Relaxed point defects in Ca2Nb2O7 (P21)

Each is one defect in a periodic cell, named by the atoms that it adds and removes. Nearby atoms may have rearranged, and its site needn't be the most stable one. Unless it was free, the lattice is the bulk crystal's, which may come from another functional.

Ge in place of one Nb atom (Ca16GeNb15O56, charge -1), relaxed in r2SCAN:
88
Lattice="7.6773 -5.4834 -0.0001 7.6773 5.4834 -0.0001 -1.9418 0 13.2896" pbc="T T T"
Ca 0.946 -0.001 0.838
Ca 8.616 -0.003 0.824
O 3.066 1.294 0.78
O 10.731 1.288 0.78
O 6.466 -4.328 0.948
O 6.477 1.161 0.947
O 6.931 -1.61 1.255
O 6.957 3.867 1.25
Ca 4.721 -0.408 1.385
Ca 12.407 -0.417 1.376
O 2.558 -1.459 1.537
O 10.248 -1.446 1.546
Nb 6.73 -3.109 2.349
Nb 10.499 -3.082 2.303
Nb 10.498 2.394 2.306
Nb 6.736 2.377 2.35
O 8.626 -3.718 2.558
O 4.777 -2.676 2.638
O 8.627 1.758 2.582
O 4.786 2.81 2.639
O 3.381 0.577 3.585
O 11.04 0.573 3.603
O 13.878 0.599 3.647
O 6.222 0.581 3.66
O 6.949 -2.233 4.241
O 6.952 3.267 4.248
O 10.317 -2.26 4.288
O 2.643 -2.249 4.281
Ca 4.78 -3.28 5.02
Ca 4.778 2.2 5.009
Nb 2.893 -0.456 5.072
Nb 6.684 -0.479 5.136
Nb 10.573 -0.475 5.087
O 0.955 -0.045 5.146
Nb 6.688 5.038 5.128
O 8.627 -0.073 5.191
O 4.781 -1.033 5.492
O 12.472 -1.033 5.512
Ca 8.64 2.296 5.543
Ca 8.598 -3.17 5.587
O 6.382 -4.418 6.403
O 3.204 1.029 6.364
O 6.35 1.041 6.389
O 10.902 1.03 6.361
O 2.525 -1.713 6.93
O 7.023 -1.743 6.941
O 10.183 -1.707 6.93
O 7.084 3.8 6.897
O 8.573 -3.726 7.847
Ca 4.817 -0.507 7.802
Ca 12.49 -0.393 7.808
O 8.629 1.716 7.816
O 4.848 -2.871 8.121
O 4.78 2.704 8.103
Ge 6.745 -3.196 8.161
Nb 2.815 2.28 8.229
Nb 6.73 2.293 8.197
Nb 10.585 2.282 8.22
Ca 8.599 -0.572 8.294
Ca 0.962 -0.506 8.287
O 6.486 -4.839 9.029
O 3.103 0.493 9.007
O 10.745 0.487 9.012
O 6.439 0.565 9.057
O 7.154 -2.112 9.598
O 7.199 3.403 9.629
O 2.383 -2.154 9.691
O 10.064 -2.173 9.724
O 4.761 -1.002 10.721
O 12.465 -0.942 10.665
O 8.635 0.033 10.653
O 0.959 0.099 10.658
Nb 6.684 -0.49 10.889
Nb -1.011 -0.291 10.892
Nb 2.901 -0.344 10.99
Nb 10.581 -0.336 10.984
Ca 8.69 -3.147 11.844
O 3.18 1.284 11.757
O 10.818 1.295 11.762
Ca 8.632 2.319 11.869
O 6.462 -4.32 12.034
O 6.472 1.07 11.973
O 6.928 3.944 12.297
Ca 4.768 -2.748 12.424
O 6.938 -1.613 12.367
Ca 4.84 2.724 12.379
O 2.649 -1.454 12.51
O 10.377 -1.459 12.505

Ge in place of one Nb atom (Ca16GeNb15O56, charge +1), loosely relaxed in r2SCAN:
88
Lattice="7.6773 -5.4834 -0.0001 7.6773 5.4834 -0.0001 -1.9418 0 13.2896" pbc="T T T"
O 10.548 -3.315 0.795
O 10.712 1.202 0.813
Ca 0.887 -0.057 0.899
Ca 8.643 -0.054 0.896
O 6.485 1.116 0.949
O 6.514 -4.363 0.961
O 7.004 -1.656 1.321
O 6.871 3.849 1.27
O 10.298 -1.887 1.393
Ca 12.398 -0.487 1.39
O 2.666 -1.435 1.457
Ca 4.909 -0.543 1.526
Nb 10.514 2.413 2.277
Nb 6.836 -3.192 2.382
Nb 6.666 2.34 2.358
O 8.715 -3.764 2.644
O 4.811 -2.73 2.607
O 8.618 1.83 2.566
Ge 2.849 2.265 2.709
O 4.715 2.715 2.705
O 11.016 0.516 3.548
O 3.319 0.602 3.513
O 6.207 0.53 3.611
O 13.904 0.57 3.634
O 2.672 -2.248 4.236
O 6.935 -2.259 4.27
O 10.3 -2.291 4.264
O 6.916 3.231 4.259
Ca 4.796 -3.286 4.958
Nb 2.885 -0.481 5.09
Nb 6.693 -0.483 5.108
Nb 10.576 -0.447 5.088
O 0.954 -0.083 5.147
O 8.629 -0.072 5.14
Ca 4.814 2.203 5.064
Nb 6.682 5.004 5.115
O 4.78 -1.034 5.478
O 12.458 -1.038 5.502
Ca 8.639 2.288 5.481
Ca 8.612 -3.208 5.551
O 3.212 1.02 6.337
O 10.896 1.042 6.318
O 6.352 -4.452 6.378
O 6.362 1.023 6.372
O 2.505 -1.686 6.881
O 7.067 -1.702 6.922
O 10.179 -1.713 6.902
O 7.07 3.787 6.909
O 8.621 -3.771 7.808
Ca 4.772 -0.433 7.784
Ca 12.462 -0.449 7.795
O 8.63 1.718 7.77
O 4.78 -2.79 8.108
O 4.788 2.67 8.087
Nb 6.719 -3.195 8.208
Nb 2.837 2.288 8.224
Nb 6.739 2.288 8.192
Nb 10.51 2.3 8.215
Ca 0.962 -0.529 8.308
Ca 8.639 -0.53 8.3
O 6.475 -4.962 9.044
O 3.083 0.521 9.017
O 6.485 0.513 9.028
O 10.76 0.524 8.99
O 7.214 -2.163 9.687
O 2.377 -2.131 9.676
O 10.043 -2.138 9.69
O 7.194 3.332 9.661
O 4.776 -0.921 10.693
O 12.459 -0.941 10.673
O 0.946 0.049 10.653
O 8.627 0.078 10.663
Nb -1.005 -0.36 10.958
Nb 2.9 -0.319 11.022
Nb 6.66 -0.305 10.951
Nb 10.598 -0.28 10.987
Ca 8.649 -3.019 11.696
O 3.093 1.323 11.781
O 10.843 1.348 11.757
Ca 8.677 2.354 11.979
O 6.491 -4.35 12.052
O 6.469 1.166 12.066
O 6.912 -1.532 12.341
Ca 4.827 -2.734 12.441
Ca 4.753 2.741 12.422
O 6.898 3.91 12.368
O 2.715 -1.425 12.545
O 10.364 -1.403 12.481

Ge in place of one Nb atom (Ca16GeNb15O56, charge +3, atomic moments summing to 1.7 μB), loosely relaxed in r2SCAN:
88
Lattice="7.6773 -5.4834 -0.0001 7.6773 5.4834 -0.0001 -1.9418 0 13.2896" pbc="T T T"
O 10.613 1.337 0.74
Ca 0.968 0.105 0.818
O 6.689 -4.189 0.903
Ca 4.786 -0.157 0.934
Ca 8.487 0.149 0.852
O 3.019 1.56 0.868
Ca 12.608 -0.069 0.98
O 6.511 1.323 0.973
O 6.936 4.022 1.229
O 6.806 -1.475 1.28
O 2.739 -1.231 1.401
Nb 10.476 2.628 2.175
Nb 6.721 -2.989 2.35
O 10.424 -0.67 2.416
Nb 6.712 2.574 2.357
O 8.653 -3.473 2.644
O 4.717 -3.037 2.595
O 8.645 1.96 2.56
Nb 2.929 2.13 2.653
O 4.746 2.945 2.653
O 10.658 0.191 3.283
O 3.395 0.591 3.592
O 13.924 0.574 3.588
O 6.321 0.683 3.677
O 2.718 -2.255 4.177
O 6.825 -2.256 4.253
O 6.943 3.241 4.294
O 10.358 -2.23 4.412
Ca 4.785 -3.278 5.051
Nb 6.738 -0.451 5.079
O 8.722 -0.26 5.116
O 0.95 -0.082 5.111
Ca 4.877 2.207 5.122
Nb 6.626 5.035 5.075
Nb 2.847 -0.571 5.265
Ca 8.701 2.133 5.383
Ca 8.552 -3.209 5.499
O 4.804 -0.985 5.478
O 12.378 -0.983 5.452
Ge 10.502 -0.732 5.525
O 10.818 0.958 6.173
O 6.392 -4.458 6.367
O 3.205 1.021 6.364
O 6.429 0.988 6.405
O 2.499 -1.716 6.841
O 7.065 -1.736 6.934
O 6.983 3.775 6.932
O 10.196 -1.675 7.028
O 8.644 1.701 7.742
O 8.642 -3.794 7.798
Ca 4.882 -0.492 7.796
Ca 12.517 -0.508 7.795
O 4.765 -2.876 7.99
O 4.779 2.599 8.095
Nb 6.731 -3.234 8.197
Nb 10.519 2.169 8.202
Nb 6.744 2.259 8.187
Ca 0.919 -0.576 8.279
Ca 8.585 -0.565 8.343
Nb 2.851 2.176 8.274
O 6.488 -5 9.029
O 3.119 0.422 9.01
O 10.778 0.457 9.01
O 6.512 0.497 9.07
O 2.403 -2.234 9.634
O 10.06 -2.257 9.739
O 7.174 -2.2 9.694
O 7.239 3.288 9.668
O 0.975 0.01 10.613
O 4.806 -1.01 10.698
O 8.642 0.025 10.655
O 4.786 4.483 10.687
Nb -0.988 -0.409 10.934
Nb 2.905 -0.418 10.963
Nb 6.68 -0.397 10.972
Nb 10.585 -0.406 10.985
Ca 8.657 -3.161 11.829
Ca 8.635 2.285 11.798
O 10.827 1.138 11.938
O 6.515 -4.356 11.974
O 3.112 1.11 11.957
O 6.424 1.129 11.999
Ca 4.828 -2.779 12.36
O 2.67 -1.607 12.401
Ca 4.774 2.718 12.384
O 6.936 3.897 12.358
O 6.979 -1.525 12.462
O 10.33 -1.534 12.483

Ge in place of one Nb atom (Ca16GeNb15O56, atomic moments summing to 0.8 μB), loosely relaxed in r2SCAN:
88
Lattice="7.6773 -5.4834 -0.0001 7.6773 5.4834 -0.0001 -1.9418 0 13.2896" pbc="T T T"
O 3.083 1.248 0.818
O 10.735 1.269 0.804
Ca 0.947 -0.01 0.863
Ca 8.626 -0.007 0.864
O 6.479 1.166 0.942
O 6.468 -4.32 0.966
O 6.947 3.879 1.248
O 6.971 -1.618 1.266
Ca 4.735 -0.425 1.408
Ca 12.394 -0.414 1.377
O 2.57 -1.48 1.515
O 10.244 -1.496 1.486
Nb 10.501 -3.098 2.319
Nb 6.727 2.384 2.333
Nb 10.498 2.393 2.325
Nb 6.732 -3.112 2.365
O 8.631 -3.722 2.598
O 4.787 -2.664 2.649
O 8.619 1.762 2.589
O 4.788 2.817 2.647
O 3.383 0.568 3.603
O 6.195 0.577 3.624
O 11.039 0.566 3.599
O 13.887 0.608 3.671
O 2.65 -2.258 4.283
O 10.333 -2.257 4.276
O 6.942 -2.236 4.298
O 6.946 3.264 4.253
Ca 4.773 -3.284 5.026
Ca 4.757 2.214 5.025
Nb 2.9 -0.464 5.091
Nb 10.568 -0.471 5.088
Nb 6.665 -0.444 5.095
O 0.95 -0.066 5.148
Nb 6.694 5.007 5.116
O 8.611 -0.087 5.185
Ca 8.649 -3.201 5.544
O 4.788 -1.034 5.518
O 12.47 -1.016 5.521
Ca 8.655 2.288 5.543
O 6.372 -4.401 6.419
O 3.178 1.041 6.353
O 6.356 1.04 6.377
O 10.862 1.026 6.358
O 2.522 -1.716 6.93
O 10.179 -1.716 6.915
O 7.079 3.807 6.896
O 6.996 -1.749 7.018
O 8.57 -3.765 7.816
Ca 4.839 -0.564 7.85
Ca 12.458 -0.42 7.821
O 8.617 1.728 7.815
Ge 6.703 -3.349 8.022
O 4.822 -2.935 8.083
O 4.768 2.694 8.09
Nb 2.795 2.264 8.227
Nb 6.717 2.315 8.185
Nb 10.566 2.279 8.224
Ca 0.977 -0.532 8.307
Ca 8.66 -0.537 8.266
O 6.481 -4.871 9.04
O 3.104 0.491 9.003
O 10.732 0.481 9.016
O 6.438 0.573 9.06
O 7.072 -2.055 9.349
O 7.181 3.405 9.624
O 10.036 -2.168 9.709
O 2.4 -2.14 9.692
O 8.619 0.042 10.632
O 4.782 -0.972 10.693
O 12.46 -0.932 10.68
O 0.969 0.096 10.677
Nb -0.994 -0.297 10.912
Nb 6.675 -0.339 10.906
Nb 2.921 -0.339 10.992
Nb 10.584 -0.334 10.984
O 3.203 1.291 11.758
O 10.819 1.293 11.771
Ca 8.754 -3.173 12
O 6.476 1.117 12.05
Ca 8.681 2.36 11.956
O 6.479 -4.33 12.06
O 6.964 -1.644 12.219
O 6.928 3.936 12.306
Ca 4.794 -2.743 12.414
Ca 4.822 2.764 12.391
O 10.371 -1.455 12.506
O 2.687 -1.449 12.516

Ge in place of one Nb atom (Ca16GeNb15O56, charge +2, atomic moments summing to 0.9 μB), loosely relaxed in r2SCAN:
88
Lattice="7.6773 -5.4834 -0.0001 7.6773 5.4834 -0.0001 -1.9418 0 13.2896" pbc="T T T"
O 3.09 1.068 0.368
O 10.677 -3.165 0.893
Ca 0.913 -0.082 0.909
Ca 8.498 0.077 0.891
O 10.669 1.077 0.89
O 6.571 -4.314 0.953
O 6.369 1.168 0.965
O 6.979 -1.597 1.319
O 6.87 3.874 1.307
O 2.632 -1.594 1.364
Ca 4.798 -0.54 1.498
Ca 12.519 -0.339 1.46
Nb 10.493 2.345 2.323
Nb 6.834 -3.127 2.373
Nb 6.636 2.367 2.378
O 8.787 -3.664 2.511
O 4.81 -2.758 2.579
O 8.557 1.824 2.56
O 4.618 2.844 2.686
Ge 2.888 2.155 2.852
O 3.343 0.538 3.471
O 11.032 0.516 3.576
O 13.92 0.593 3.607
O 6.166 0.606 3.65
O 2.661 -2.257 4.22
O 10.259 -2.269 4.257
O 6.946 -2.233 4.253
O 6.875 3.256 4.26
Ca 4.803 -3.276 4.953
Nb 6.682 -0.453 5.107
Nb 10.562 -0.418 5.131
O 0.953 -0.043 5.083
O 8.618 -0.044 5.122
Ca 4.838 2.257 5.148
Nb 6.684 5.044 5.114
Nb 2.864 -0.514 5.169
O 4.779 -1.024 5.48
O 12.453 -0.984 5.513
Ca 8.605 2.31 5.484
Ca 8.591 -3.175 5.588
O 3.189 1.05 6.302
O 10.878 1.08 6.328
O 6.376 -4.413 6.365
O 6.369 1.029 6.393
O 7.068 -1.664 6.927
O 10.175 -1.676 6.898
O 2.477 -1.64 6.85
O 7.077 3.813 6.89
O 8.62 -3.728 7.829
Ca 4.818 -0.403 7.808
Ca 12.458 -0.423 7.823
O 8.631 1.763 7.775
O 4.784 2.693 8.04
O 4.772 -2.755 8.075
Nb 6.714 -3.151 8.221
Nb 2.836 2.319 8.241
Nb 6.74 2.324 8.21
Nb 10.514 2.312 8.233
Ca 0.947 -0.491 8.314
Ca 8.634 -0.493 8.325
O 6.462 -4.918 9.039
O 3.093 0.541 8.978
O 10.756 0.575 9.022
O 6.498 0.571 9.068
O 2.399 -2.069 9.649
O 7.17 3.405 9.646
O 7.196 -2.128 9.705
O 10.057 -2.099 9.692
O 0.952 0.097 10.645
O 4.804 -0.904 10.71
O 12.441 -0.873 10.688
O 8.63 0.083 10.677
Nb -1.007 -0.297 10.96
Nb 2.919 -0.281 11
Nb 6.68 -0.271 10.993
Nb 10.587 -0.232 11.044
Ca 8.666 -3.015 11.626
O 3.164 1.386 11.667
O 10.803 1.394 11.827
O 6.491 -4.282 12.036
O 6.459 1.208 12.097
Ca 8.671 2.428 12.16
Ca 4.832 -2.691 12.431
O 6.96 -1.47 12.42
Ca 4.749 2.805 12.423
O 6.871 3.958 12.357
O 2.719 -1.367 12.535
O 10.362 -1.359 12.537

V in place of one Nb atom (Ca16Nb15O56V, charge +2), loosely relaxed in r2SCAN:
88
Lattice="7.6773 -5.4834 -0.0001 7.6773 5.4834 -0.0001 -1.9418 0 13.2896" pbc="T T T"
O 6.506 -4.373 0.94
Ca 0.906 -0.11 0.863
O 6.5 1.101 0.916
O 10.718 1.118 0.869
O 3.044 1.326 0.859
Ca 8.6 -0.039 0.961
O 6.864 3.839 1.236
O 6.996 -1.669 1.25
O 2.64 -1.537 1.426
Ca 4.818 -0.518 1.405
Ca 12.431 -0.459 1.48
Nb 6.751 -3.164 2.334
Nb 6.635 2.334 2.317
Nb 10.48 2.352 2.31
V 2.829 1.946 2.403
O 10.088 -1.675 2.468
O 8.717 -3.838 2.564
O 4.824 -2.7 2.588
O 8.6 1.805 2.576
O 4.679 2.665 2.565
O 3.304 0.643 3.558
O 6.191 0.56 3.601
O 11.078 0.643 3.644
O 13.887 0.593 3.617
O 10.185 -2.018 3.907
O 2.661 -2.215 4.23
O 6.983 -2.221 4.223
O 6.858 3.257 4.207
Ca 4.834 -3.236 4.946
Ca 4.791 2.193 4.962
Nb 6.706 -0.454 5.082
O 0.936 -0.062 5.097
Nb 6.656 5.019 5.101
Nb 2.851 -0.532 5.203
Nb 10.58 -0.314 5.184
O 8.626 0.023 5.151
Ca 8.637 -3.2 5.463
O 4.788 -0.988 5.463
O 12.427 -1.036 5.486
Ca 8.567 2.348 5.466
O 3.198 1.103 6.291
O 6.331 -4.44 6.364
O 6.356 1.06 6.354
O 10.927 1.145 6.361
O 10.152 -1.717 6.722
O 7.056 -1.668 6.9
O 2.501 -1.601 6.875
O 7.075 3.81 6.872
O 8.617 -3.748 7.751
Ca 12.515 -0.455 7.825
Ca 4.831 -0.414 7.785
O 8.651 1.76 7.754
O 4.787 2.689 8.049
O 4.78 -2.746 8.1
Nb 6.729 -3.17 8.188
Nb 2.845 2.272 8.16
Nb 6.736 2.288 8.172
Ca 0.935 -0.512 8.31
Ca 8.636 -0.515 8.286
Nb 10.529 2.293 8.251
O 6.48 -4.926 9.045
O 3.097 0.548 8.98
O 6.512 0.546 9.05
O 10.785 0.553 8.999
O 10.078 -2.082 9.579
O 7.172 3.383 9.61
O 7.224 -2.154 9.675
O 2.387 -2.097 9.673
O 0.96 0.065 10.649
O 8.644 0.08 10.64
O 4.819 -0.933 10.71
O 12.454 -0.946 10.69
Nb -0.994 -0.369 10.945
Nb 2.924 -0.341 10.996
Nb 6.712 -0.344 10.992
Nb 10.583 -0.334 11.021
O 3.127 1.31 11.736
Ca 8.655 -3.151 11.767
O 10.839 1.3 11.776
O 6.513 -4.358 12.053
O 6.503 1.136 12.089
Ca 8.695 2.319 12.052
O 6.914 3.884 12.329
Ca 4.838 -2.765 12.402
O 7.017 -1.548 12.411
Ca 4.786 2.713 12.395
O 2.72 -1.449 12.507
O 10.3 -1.446 12.516

V in place of one Nb atom (Ca16Nb15O56V, charge +4), loosely relaxed in r2SCAN:
88
Lattice="7.6773 -5.4834 -0.0001 7.6773 5.4834 -0.0001 -1.9418 0 13.2896" pbc="T T T"
O 2.942 2.021 0.737
O 6.567 -4.314 0.948
Ca 0.848 -0.118 0.913
Ca 8.594 0.045 0.884
O 6.479 1.137 0.935
O 10.691 1.214 0.85
O 10.46 -2.206 1.188
O 7.033 -1.614 1.305
Ca 12.467 -0.303 1.316
O 6.789 3.862 1.277
O 2.677 -1.407 1.466
Ca 4.894 -0.503 1.469
Nb 10.483 2.443 2.301
Nb 6.744 -3.109 2.366
Nb 6.669 2.347 2.355
O 8.77 -3.743 2.547
O 8.593 1.87 2.544
O 4.818 -2.704 2.586
O 4.612 2.615 2.615
V 2.795 2.086 2.858
O 3.307 0.588 3.545
O 11.012 0.539 3.559
O 6.172 0.559 3.607
O 13.905 0.595 3.606
O 2.666 -2.266 4.246
O 6.98 -2.268 4.244
O 10.277 -2.321 4.186
O 6.856 3.233 4.233
Ca 4.816 -3.275 4.97
Nb 6.685 -0.482 5.096
Nb 10.579 -0.379 5.134
O 0.943 -0.07 5.081
O 8.629 -0.097 5.1
Ca 4.839 2.197 5.123
Nb 6.671 5.025 5.086
Nb 2.828 -0.588 5.286
O 4.78 -1.018 5.479
O 12.436 -1.033 5.472
Ca 8.572 2.268 5.475
Ca 8.592 -3.201 5.604
O 3.183 1.042 6.327
O 10.882 1.078 6.323
O 6.35 -4.47 6.378
O 6.414 1.011 6.367
O 7.052 -1.707 6.907
O 10.182 -1.716 6.863
O 2.475 -1.641 6.9
O 7.07 3.785 6.894
O 8.613 -3.754 7.841
Ca 12.5 -0.471 7.801
Ca 4.827 -0.424 7.831
O 8.656 1.743 7.777
O 4.759 -2.774 8.074
O 4.797 2.646 8.052
Nb 6.704 -3.186 8.22
Nb 2.845 2.29 8.222
Nb 6.751 2.307 8.201
Ca 0.927 -0.513 8.344
Ca 8.632 -0.532 8.29
Nb 10.522 2.258 8.285
O 3.092 0.527 9.028
O 6.515 0.533 9.043
O 10.792 0.52 9.015
O 6.456 -4.935 9.079
O 2.395 -2.144 9.711
O 7.19 -2.141 9.688
O 10.069 -2.116 9.672
O 7.185 3.36 9.664
O 4.803 -0.901 10.709
O 12.46 -0.926 10.715
O 0.953 0.019 10.659
O 8.645 0.095 10.654
Nb -0.998 -0.364 10.983
Nb 2.91 -0.333 11.024
Nb 6.692 -0.277 10.953
Nb 10.596 -0.289 11.015
Ca 8.643 -3.043 11.553
O 3.051 1.306 11.824
O 10.835 1.309 11.86
Ca 8.685 2.364 11.998
O 6.566 -4.343 12.091
O 6.486 1.189 12.063
Ca 4.867 -2.741 12.421
O 6.966 -1.509 12.374
Ca 4.733 2.732 12.411
O 6.885 3.901 12.391
O 2.741 -1.445 12.538
O 10.33 -1.437 12.481

V in place of one Nb atom (Ca16Nb15O56V, charge -2, atomic moments summing to 1.9 μB), loosely relaxed in r2SCAN:
88
Lattice="7.6773 -5.4834 -0.0001 7.6773 5.4834 -0.0001 -1.9418 0 13.2896" pbc="T T T"
Ca 0.943 -0.026 0.83
Ca 8.616 -0.006 0.813
O 3.079 1.277 0.792
O 10.742 1.276 0.781
O 6.456 -4.341 0.945
O 6.469 1.145 0.952
O 6.947 -1.625 1.244
O 6.954 3.849 1.26
Ca 4.725 -0.423 1.409
Ca 12.406 -0.436 1.384
O 2.557 -1.471 1.546
O 10.235 -1.463 1.539
Nb 6.735 -3.121 2.344
Nb 10.498 -3.091 2.315
Nb 10.503 2.378 2.309
Nb 6.732 2.351 2.364
O 8.625 -3.739 2.542
O 4.784 -2.666 2.63
O 8.631 1.745 2.561
O 4.779 2.824 2.634
O 3.378 0.582 3.589
O 11.058 0.573 3.601
O 13.881 0.607 3.645
O 6.204 0.601 3.659
O 6.963 -2.224 4.217
O 6.96 3.266 4.241
O 2.646 -2.255 4.278
O 10.303 -2.259 4.279
Ca 4.784 -3.28 5.004
Ca 4.784 2.197 5.006
Nb 2.896 -0.457 5.083
Nb 10.57 -0.473 5.101
O 0.962 -0.036 5.119
O 8.636 -0.03 5.134
Nb 6.69 5.044 5.134
Nb 6.702 -0.482 5.157
O 4.777 -1.036 5.481
O 12.475 -1.029 5.5
Ca 8.598 -3.17 5.606
Ca 8.638 2.312 5.553
O 6.395 -4.415 6.384
O 3.22 1.036 6.359
O 10.896 1.044 6.355
O 6.343 1.064 6.375
O 2.492 -1.694 6.924
O 7.029 -1.67 6.858
O 10.188 -1.681 6.908
O 7.095 3.824 6.895
Ca 4.84 -0.545 7.81
Ca 12.483 -0.368 7.809
O 8.599 1.698 7.8
O 8.657 -3.718 7.857
V 6.726 -3.201 8.129
O 4.793 2.744 8.085
O 4.752 -2.864 8.166
Nb 2.817 2.27 8.235
Nb 6.723 2.299 8.197
Nb 10.563 2.295 8.232
Ca 8.598 -0.584 8.291
Ca 0.955 -0.486 8.314
O 3.147 0.496 9.021
O 10.724 0.479 9.012
O 6.495 -4.918 9.056
O 6.419 0.576 9.06
O 7.102 -2.046 9.556
O 7.205 3.381 9.644
O 10.067 -2.155 9.724
O 2.347 -2.127 9.709
O 0.967 0.109 10.687
O 8.632 0.07 10.657
O 4.776 4.525 10.701
O 4.76 -1.004 10.761
Nb 6.701 -0.496 10.882
Nb -1.014 -0.292 10.879
Nb 2.905 -0.358 11.003
Nb 10.579 -0.34 10.977
O 10.826 1.297 11.749
O 3.188 1.281 11.763
Ca 8.72 -3.176 11.901
Ca 8.625 2.319 11.854
O 6.462 -4.331 12.046
O 6.466 1.066 11.988
O 6.932 3.928 12.297
Ca 4.777 -2.756 12.415
O 6.964 -1.631 12.351
Ca 4.847 2.719 12.386
O 2.65 -1.461 12.53
O 10.356 -1.457 12.51

V in place of one Nb atom (Ca16Nb15O56V, charge -1, atomic moments summing to 0.9 μB), loosely relaxed in r2SCAN:
88
Lattice="7.6773 -5.4834 -0.0001 7.6773 5.4834 -0.0001 -1.9418 0 13.2896" pbc="T T T"
Ca 0.948 -0.01 0.831
O 3.076 1.28 0.787
O 10.738 1.278 0.787
O 6.464 -4.323 0.92
Ca 8.618 -0.005 0.875
O 6.473 1.16 0.958
O 6.949 -1.618 1.247
O 6.95 3.871 1.276
Ca 4.736 -0.412 1.404
Ca 12.405 -0.416 1.401
O 2.569 -1.47 1.516
O 10.243 -1.469 1.531
Nb 6.732 -3.121 2.333
Nb 10.497 -3.095 2.312
Nb 10.502 2.393 2.309
Nb 6.731 2.369 2.368
O 8.623 -3.735 2.548
O 4.784 -2.676 2.632
O 8.631 1.755 2.575
O 4.779 2.808 2.643
O 3.378 0.572 3.586
O 11.044 0.565 3.595
O 13.869 0.577 3.607
O 6.218 0.577 3.663
O 6.947 -2.242 4.233
O 2.644 -2.256 4.273
O 10.301 -2.267 4.28
O 6.947 3.236 4.257
Ca 4.784 -3.284 5.011
Ca 4.78 2.184 5.008
Nb 2.892 -0.461 5.077
Nb 6.692 -0.493 5.148
Nb 10.574 -0.483 5.084
O 0.949 -0.06 5.129
Nb 6.681 5.039 5.102
O 8.631 -0.062 5.174
O 12.469 -1.051 5.497
O 4.774 -1.039 5.49
Ca 8.642 2.293 5.539
Ca 8.592 -3.184 5.592
O 6.376 -4.458 6.361
O 3.198 1.03 6.361
O 6.337 1.038 6.395
O 10.901 1.026 6.353
O 2.511 -1.71 6.926
O 7.026 -1.71 6.901
O 10.184 -1.704 6.92
O 7.082 3.786 6.903
O 8.602 -3.735 7.84
Ca 4.821 -0.534 7.805
Ca 12.493 -0.366 7.787
O 8.619 1.706 7.806
O 4.807 -2.903 8.126
O 4.779 2.714 8.122
V 6.761 -3.165 8.215
Nb 2.81 2.283 8.226
Nb 6.725 2.3 8.186
Nb 10.571 2.285 8.222
Ca 8.605 -0.556 8.271
Ca 0.953 -0.502 8.293
O 6.502 -4.925 9.043
O 3.116 0.495 9.006
O 10.725 0.469 9.008
O 6.458 0.526 9.053
O 7.119 -2.184 9.559
O 7.202 3.366 9.646
O 10.02 -2.17 9.719
O 2.392 -2.143 9.693
O 8.607 0.045 10.643
O 4.791 -0.976 10.7
O 12.448 -0.943 10.7
O 0.978 0.084 10.68
Nb -1.01 -0.292 10.878
Nb 6.67 -0.337 10.941
Nb 2.919 -0.322 10.982
Nb 10.578 -0.325 10.973
O 3.201 1.307 11.749
O 10.813 1.31 11.739
Ca 8.713 -3.143 11.916
Ca 8.67 2.387 11.923
O 6.479 -4.313 12.021
O 6.462 1.147 12.047
O 6.948 -1.577 12.318
O 6.92 3.946 12.303
Ca 4.791 -2.736 12.394
Ca 4.81 2.783 12.423
O 2.69 -1.438 12.509
O 10.356 -1.439 12.507

V in place of one Nb atom (Ca16Nb15O56V, charge +1, atomic moments summing to 0.8 μB), loosely relaxed in r2SCAN:
88
Lattice="7.6773 -5.4834 -0.0001 7.6773 5.4834 -0.0001 -1.9418 0 13.2896" pbc="T T T"
O 10.725 1.244 0.801
Ca 0.959 0.003 0.9
Ca 8.615 0.005 0.867
O 6.455 1.17 0.923
O 3.063 1.395 0.907
O 6.53 -4.316 0.969
O 6.952 -1.587 1.271
O 6.909 3.889 1.266
Ca 12.413 -0.406 1.393
O 2.603 -1.462 1.488
Ca 4.736 -0.384 1.492
O 10.229 -1.556 1.563
V 10.488 -3.035 2.268
Nb 6.707 2.387 2.347
Nb 10.513 2.403 2.296
Nb 6.766 -3.079 2.368
O 8.604 1.797 2.54
O 8.728 -3.61 2.562
O 4.8 -2.672 2.619
O 4.696 2.758 2.569
O 3.335 0.571 3.572
O 6.187 0.567 3.595
O 11.052 0.572 3.559
O 13.918 0.599 3.623
O 10.364 -2.25 4.187
O 6.891 3.234 4.229
O 2.64 -2.271 4.253
O 6.955 -2.251 4.258
Ca 4.728 2.186 4.947
Ca 4.77 -3.292 4.99
Nb 2.893 -0.468 5.039
Nb 10.573 -0.471 5.041
Nb 6.677 -0.453 5.093
O 0.941 -0.088 5.147
O 8.624 -0.07 5.117
Nb 6.678 5.026 5.104
Ca 8.673 -3.198 5.494
O 4.785 -1.05 5.472
O 12.459 -1.046 5.481
Ca 8.627 2.298 5.519
O 3.214 1.014 6.346
O 10.889 1.015 6.345
O 6.333 -4.46 6.377
O 6.343 1.035 6.352
O 2.505 -1.727 6.925
O 7.059 -1.697 6.909
O 10.172 -1.73 6.886
O 7.068 3.776 6.904
O 8.619 -3.78 7.784
Ca 4.764 -0.447 7.754
Ca 12.447 -0.433 7.767
O 8.615 1.703 7.797
O 4.782 -2.808 8.123
O 4.779 2.685 8.114
Nb 6.73 -3.191 8.195
Nb 2.836 2.286 8.211
Nb 6.724 2.292 8.196
Nb 10.511 2.288 8.218
Ca 0.96 -0.536 8.295
Ca 8.642 -0.537 8.29
O 6.469 -4.965 9.047
O 3.091 0.512 9.027
O 6.458 0.511 9.032
O 10.759 0.498 9.018
O 10.048 -2.151 9.689
O 2.372 -2.148 9.702
O 7.207 -2.148 9.667
O 7.19 3.341 9.662
O 4.779 -0.957 10.725
O 12.458 -0.94 10.722
O 0.955 0.068 10.658
O 8.627 0.089 10.656
Nb 6.677 -0.337 10.94
Nb 2.904 -0.352 10.99
Nb -0.998 -0.341 10.954
Nb 10.585 -0.309 10.989
O 3.137 1.297 11.796
O 10.84 1.309 11.799
Ca 8.664 -3.105 11.879
Ca 8.659 2.344 11.934
O 6.463 1.154 12.037
O 6.506 -4.331 12.061
Ca 4.821 -2.729 12.429
O 6.945 -1.547 12.352
Ca 4.795 2.77 12.405
O 6.925 3.922 12.354
O 2.675 -1.437 12.519
O 10.334 -1.439 12.498
